Relaxed point defects in Li2Ni23O24 (P2/m)

Each is one defect in a periodic cell, named by the atoms that it adds and removes. Nearby atoms may have rearranged, and its site needn't be the most stable one. Unless it was free, the lattice is the bulk crystal's, which may come from another functional.

One Ni vacancy (Li8Ni91O96, net moment 4 μB), relaxed in r2SCAN+U:
195
Lattice="-0.0522 5.9274 -8.401 -0.0522 -5.9274 -8.401 -17.9515 0 -16.7878" pbc="T T T"
O -16.555 -1.491 -29.402
Ni -15.093 -0.003 -29.435
O -16.626 1.401 -29.357
Ni -16.537 -1.498 -27.31
O -15.06 -0.019 -27.308
O -12.089 -0.016 -27.301
Ni -16.554 1.468 -27.294
Ni -13.585 1.471 -27.321
Li -9.833 -0.013 -25.739
O -16.383 -4.305 -25.242
Ni -17.999 -2.994 -25.177
Ni -15.037 -2.982 -25.187
O -16.399 -1.596 -25.197
O -13.65 -1.586 -25.216
Ni -14.997 -0.005 -25.221
Ni -12.118 -0.005 -25.199
O -16.505 1.458 -25.198
O -13.567 1.46 -25.213
Ni -15.068 2.959 -25.202
O -16.52 4.425 -25.188
Li -17.261 -0.099 -24.604
Li -16.507 -4.463 -23.095
Ni -13.575 -4.46 -23.102
O -14.98 -2.961 -23.073
O -12.051 -2.978 -23.115
Ni -13.542 -1.505 -23.09
Ni -10.554 -1.486 -23.132
O -15.039 -0.018 -23.107
O -12.062 -0.015 -23.13
Ni -16.495 1.509 -23.051
Ni -13.546 1.476 -23.106
Ni -10.555 1.467 -23.135
O -15.025 2.956 -23.097
O -12.055 2.953 -23.119
Ni -13.552 4.439 -23.113
Ni -16.52 4.476 -23.117
Ni -16.476 -1.585 -23.017
O -17.961 -0.011 -22.985
O -9.054 -0.006 -23.031
O -13.541 -4.465 -21.007
Ni -15.019 -2.994 -21.002
Ni -12.057 -2.976 -21.036
O -16.479 -1.523 -20.966
O -13.533 -1.488 -21
O -10.569 -1.501 -21.03
O -7.563 -1.498 -20.977
Ni -15.021 -0.015 -20.994
Ni -12.044 -0.01 -21.021
Ni -9.062 -0.006 -21.004
Ni -6.082 -0.003 -20.989
O -16.481 1.486 -20.978
O -13.531 1.462 -21.016
O -10.567 1.484 -21.034
O -7.561 1.49 -20.977
Ni -17.976 2.953 -21.002
Ni -15.01 2.96 -21.009
Ni -12.053 2.955 -21.042
Ni -9.063 2.958 -21.005
O -13.528 4.446 -21.013
Ni -10.572 -4.417 -18.959
Ni -10.576 -1.527 -18.96
O -9.079 -0.006 -18.977
Ni -10.572 1.51 -18.961
Ni -10.572 4.399 -18.963
O -15.015 -2.985 -18.91
O -12.061 -2.975 -18.94
O -9.063 -2.969 -18.903
Ni -16.507 -1.481 -18.87
Ni -13.542 -1.492 -18.91
Ni -7.571 -1.477 -18.874
Ni -4.58 -1.477 -18.903
O -15.005 -0.008 -18.899
O -12.038 -0.003 -18.903
O -6.071 0 -18.893
O -3.093 0.002 -18.907
Ni -16.49 1.473 -18.88
Ni -13.538 1.472 -18.922
Ni -7.569 1.471 -18.874
O -14.997 2.966 -18.927
O -12.058 2.952 -18.942
O -9.061 2.958 -18.903
Ni -13.529 4.432 -18.935
Li -9.796 -0.011 -17.335
O -10.597 -4.418 -16.833
O -7.485 -4.404 -16.779
Ni -12.045 -2.97 -16.82
Ni -9.037 -2.968 -16.804
Ni -6.032 -2.962 -16.791
O -13.537 -1.478 -16.819
O -10.604 -1.529 -16.833
O -7.485 -1.527 -16.779
O -4.547 -1.474 -16.798
Ni -15.051 -0.008 -16.78
Ni -12.091 -0.014 -16.799
Ni -5.976 0.001 -16.809
Ni -3.031 0.001 -16.802
O -13.597 1.538 -16.813
O -10.604 1.509 -16.833
O -7.479 1.525 -16.779
O -4.534 1.48 -16.801
Ni -12.034 2.948 -16.817
Ni -9.034 2.956 -16.804
Ni -6.025 2.96 -16.791
O -10.607 4.4 -16.832
O -7.485 4.399 -16.78
Li -8.252 0.001 -16.26
O -9.016 -2.969 -14.705
O -6.012 -2.965 -14.666
O -3.055 -2.967 -14.691
Ni -10.504 -1.48 -14.736
Ni -4.535 -1.48 -14.699
Ni -1.567 -1.479 -14.734
O -14.947 -0.038 -14.703
O -12.002 -0.001 -14.729
O -6.042 -0.002 -14.696
O -3.059 0.001 -14.703
Ni -10.504 1.466 -14.733
Ni -4.53 1.481 -14.7
Ni -1.534 1.475 -14.731
O -9.014 2.957 -14.705
O -6.012 2.961 -14.668
O -3.058 2.964 -14.708
Ni -7.499 -4.407 -14.646
Ni -7.499 -1.525 -14.649
O -8.998 -0.006 -14.634
Ni -7.497 1.518 -14.646
Ni -7.499 4.4 -14.646
O -0.115 -0.026 -14.515
O -4.538 -4.455 -12.599
Ni -6.016 -2.967 -12.572
Ni -3.06 -2.983 -12.618
O -10.514 -1.499 -12.634
O -7.506 -1.499 -12.577
O -4.525 -1.482 -12.598
O -1.51 -1.426 -12.621
Ni -11.994 -0.009 -12.627
Ni -9.009 -0.006 -12.606
Ni -6.027 -0.003 -12.589
Ni -3.055 0.005 -12.618
Ni -0.087 0 -12.636
O -10.516 1.484 -12.629
O -7.509 1.489 -12.576
O -4.539 1.474 -12.6
O -1.58 1.482 -12.629
Ni -0.084 2.945 -12.629
Ni -9.012 2.957 -12.602
Ni -6.018 2.962 -12.572
Ni -3.06 2.978 -12.625
O -4.543 4.456 -12.601
O -0.099 -0.019 -10.719
Ni -1.584 -1.541 -10.557
O -9.025 -0.007 -10.581
Ni -1.608 1.55 -10.577
Ni -1.534 -4.466 -10.488
Ni -4.522 -4.449 -10.5
O -6.014 -2.967 -10.496
O -3.045 -2.974 -10.53
O -0.066 -2.961 -10.515
Ni -7.517 -1.48 -10.475
Ni -4.526 -1.49 -10.504
O -6.015 -0.004 -10.494
O -3.032 0.002 -10.511
Ni -7.519 1.471 -10.475
Ni -4.534 1.488 -10.504
O -6.021 2.963 -10.496
O -3.066 2.979 -10.53
O -0.086 2.953 -10.514
Ni -1.546 4.46 -10.493
Li -0.766 0.055 -9.032
Li -0.138 5.846 -8.509
O -1.533 -4.43 -8.405
Ni -2.998 -2.972 -8.406
O -4.493 -1.486 -8.402
O -1.542 -1.492 -8.448
Ni -5.937 -0.004 -8.411
Ni -3.056 0 -8.394
O -4.507 1.48 -8.399
O -1.601 1.52 -8.441
Ni -3.026 2.977 -8.408
Ni -0.067 2.96 -8.41
O -1.562 4.417 -8.406
Li -8.2 -0.001 -7.848
O -0.064 -2.939 -6.309
Ni -4.484 -1.486 -6.294
Ni -1.502 -1.477 -6.319
O -5.993 -0.003 -6.297
O -3.006 0 -6.306
Ni -4.487 1.481 -6.293
Ni -1.507 1.466 -6.323
O -0.037 2.955 -6.308
O -1.523 -1.493 -4.199
Ni -2.989 -0.002 -4.201
Ni -0.027 -0.011 -4.177
O -1.521 1.498 -4.208
O -0.012 0 -2.138
